Relaxed surfaces of Hf2TaC2 (C2/c)

Miller indices refer to the conventional cell with roughly a = 5.6 Å, b = 9.8 Å, c = 5.6 Å, beta = 108.0°. A slab's termination, or an adsorbate's site, needn't be the most stable one. Unless it was free, the lattice is the bulk crystal's, which may come from another functional.

A (10-1) slab (16 C, 16 Hf and 8 Ta atoms), relaxed in r2SCAN:
40
Lattice="6.506 0 0 0 9.8095 0 0 0 21.7767" pbc="T T F"
C 0.851 0.77 7.461
C 4.039 0.769 7.495
C 0.786 4.136 7.495
C 4.104 4.134 7.461
Hf 2.439 5.621 7.591
Hf 5.692 9.093 7.591
Ta 5.699 5.466 7.654
Ta 2.446 9.248 7.654
Hf 5.688 2.43 7.761
Hf 2.435 2.474 7.761
C 5.709 5.701 9.733
C 2.456 9.013 9.733
Ta 4.076 0.657 9.798
Hf 0.803 0.756 9.803
Hf 4.056 4.149 9.803
Ta 0.823 4.248 9.798
C 2.421 5.704 9.777
Hf 4.063 7.33 9.818
Hf 0.81 7.385 9.818
C 5.674 9.01 9.777
C 0.794 0.796 12.044
C 4.082 0.8 12
Hf 2.44 2.425 11.959
Hf 5.693 2.48 11.959
C 0.829 4.105 12
C 4.047 4.109 12.044
Ta 2.427 5.562 11.979
Hf 5.7 5.661 11.973
Hf 2.447 9.053 11.973
Ta 5.68 9.153 11.979
Hf 0.815 7.335 14.015
Hf 4.068 7.379 14.015
Ta 0.804 0.561 14.122
Ta 4.057 4.343 14.122
Hf 4.064 0.716 14.186
Hf 0.811 4.189 14.186
C 2.464 5.673 14.281
C 5.652 5.675 14.316
C 2.399 9.039 14.316
C 5.717 9.041 14.281

A (10-1) slab with F added as an adsorbate (16 C, 1 F, 16 Hf and 8 Ta atoms), relaxed in r2SCAN with the first 20 atoms held:
41
Lattice="6.506 0 0 0 9.8095 0 0 0 21.7767" pbc="T T F"
C 0.851 0.77 6.211
C 4.039 0.769 6.245
C 0.786 4.136 6.245
C 4.104 4.134 6.211
Hf 2.439 5.621 6.341
Hf 5.692 9.093 6.341
Ta 5.699 5.466 6.404
Ta 2.446 9.248 6.404
Hf 5.688 2.43 6.511
Hf 2.435 2.474 6.511
Ta 4.076 0.657 8.548
Ta 0.823 4.248 8.548
C 2.421 5.704 8.527
C 5.709 5.701 8.483
C 2.456 9.013 8.483
C 5.674 9.01 8.527
Hf 0.803 0.756 8.553
Hf 4.056 4.149 8.553
Hf 4.063 7.33 8.568
Hf 0.81 7.385 8.568
C 4.08 0.794 10.741
Hf 2.45 2.422 10.692
Hf 5.682 2.481 10.69
Ta 2.423 5.554 10.73
Hf 5.709 5.663 10.728
Hf 2.439 9.05 10.728
Ta 5.682 9.154 10.732
C 0.792 0.794 10.814
C 0.831 4.093 10.758
C 4.048 4.113 10.78
Ta 4.062 4.333 12.839
Hf 0.816 7.326 12.787
Hf 4.068 7.374 12.787
Ta 0.801 0.626 12.926
Hf 4.059 0.727 12.909
Hf 0.814 4.095 12.986
C 2.449 5.651 13.034
C 5.732 9.064 13.024
C 5.668 5.658 13.064
C 2.384 9.06 13.061
F 0.812 2.279 14.243
